Relaxed structures: Pmmn CuTe(001) on Fm-3m TaN(100)

3 cells of CuTe(001) on 4 of TaN(100), with [100] along [011]; the film is strained by +3.8% and −2.9% in the plane and −0.9% along its normal. The learned potential PET-MAD placed the film on the substrate, for up to three pairs of terminations. DFT then relaxed up to 6 Å on each side of the interface, with the rest of the substrate held and the rest of the film rigid, and the same atoms of each slab alone.

The interface (12 Cu, 24 N, 24 Ta and 12 Te atoms), relaxed in r2SCAN+rVV10:
72
Lattice="3.1032 0 0 0 12.4126 0 0 0 38.4" pbc="T T F"
N 2.826 3.003 6.785
N 2.826 6.106 6.785
N 2.826 9.209 6.785
N 2.826 12.312 6.785
Ta 1.272 1.448 7.146
Ta 1.272 4.551 7.146
Ta 1.272 7.654 7.146
Ta 1.272 10.757 7.146
Ta 2.865 3.025 9.072
Ta 2.865 6.128 9.072
Ta 2.865 9.231 9.072
Ta 2.865 12.334 9.072
N 1.314 1.476 9.323
N 1.314 4.579 9.323
N 1.314 7.683 9.323
N 1.314 10.786 9.323
N 2.802 3.011 11.326
N 2.802 6.114 11.326
N 2.802 9.217 11.326
N 2.802 12.32 11.326
Ta 1.259 1.462 11.537
Ta 1.259 4.565 11.537
Ta 1.259 7.668 11.537
Ta 1.259 10.771 11.537
Ta 3.07 0.153 13.505
Ta 3.046 3.25 13.527
Ta 3.055 6.366 13.519
Ta 3.078 9.468 13.507
N 1.505 1.697 13.766
N 1.499 4.805 13.775
N 1.512 7.914 13.76
N 1.517 11.012 13.762
N 2.987 0.069 15.742
N 3.005 3.095 15.763
N 2.982 6.289 15.814
N 2.962 9.481 15.766
Ta 1.453 1.543 16.011
Ta 1.437 4.647 15.979
Ta 1.404 7.92 15.964
Ta 1.415 11.011 16.006
Ta 3.066 6.355 17.929
Ta 3.008 0.126 18.018
Ta 3.006 3.358 17.994
Ta 3.083 9.324 17.991
N 1.457 1.745 18.162
N 1.486 4.882 18.184
N 1.525 7.827 18.18
N 1.489 10.925 18.17
Te 3.034 4.06 20.922
Te 3.068 8.443 20.906
Te 3.028 0.061 20.963
Cu 3.047 6.245 22.432
Cu 3.033 2.077 22.599
Cu 3.041 10.438 22.589
Cu 1.478 4.137 23.186
Cu 1.488 8.369 23.157
Cu 1.48 0.054 23.287
Te 1.494 6.262 24.628
Te 1.479 2.123 24.8
Te 1.492 10.385 24.782
Te 3.018 0.035 27.932
Te 3.018 4.172 27.932
Te 3.018 8.31 27.932
Cu 3.027 2.103 29.521
Cu 3.027 6.24 29.521
Cu 3.027 10.378 29.521
Cu 1.47 0.027 30.144
Cu 1.47 4.165 30.144
Cu 1.47 8.302 30.144
Te 1.465 2.096 31.744
Te 1.465 6.234 31.744
Te 1.465 10.371 31.744

The strained slab of Pmmn CuTe(001) alone (12 Cu and 12 Te atoms), relaxed in r2SCAN+rVV10:
24
Lattice="3.1032 0 0 0 12.4126 0 0 0 24" pbc="T T F"
Te 2.923 4.078 6.672
Te 2.916 8.217 6.671
Te 2.92 12.355 6.673
Cu 2.926 2.009 8.274
Cu 2.929 6.147 8.273
Cu 2.912 10.286 8.274
Cu 1.367 4.076 8.892
Cu 1.377 8.215 8.89
Cu 1.37 12.352 8.896
Te 1.367 2.011 10.484
Te 1.368 6.148 10.483
Te 1.368 10.284 10.483
Te 2.929 4.087 13.517
Te 2.929 8.224 13.517
Te 2.929 12.362 13.517
Cu 2.939 2.017 15.106
Cu 2.939 6.155 15.106
Cu 2.939 10.293 15.106
Cu 1.381 4.079 15.729
Cu 1.381 8.217 15.729
Cu 1.381 12.354 15.729
Te 1.376 2.011 17.329
Te 1.376 6.148 17.329
Te 1.376 10.286 17.329
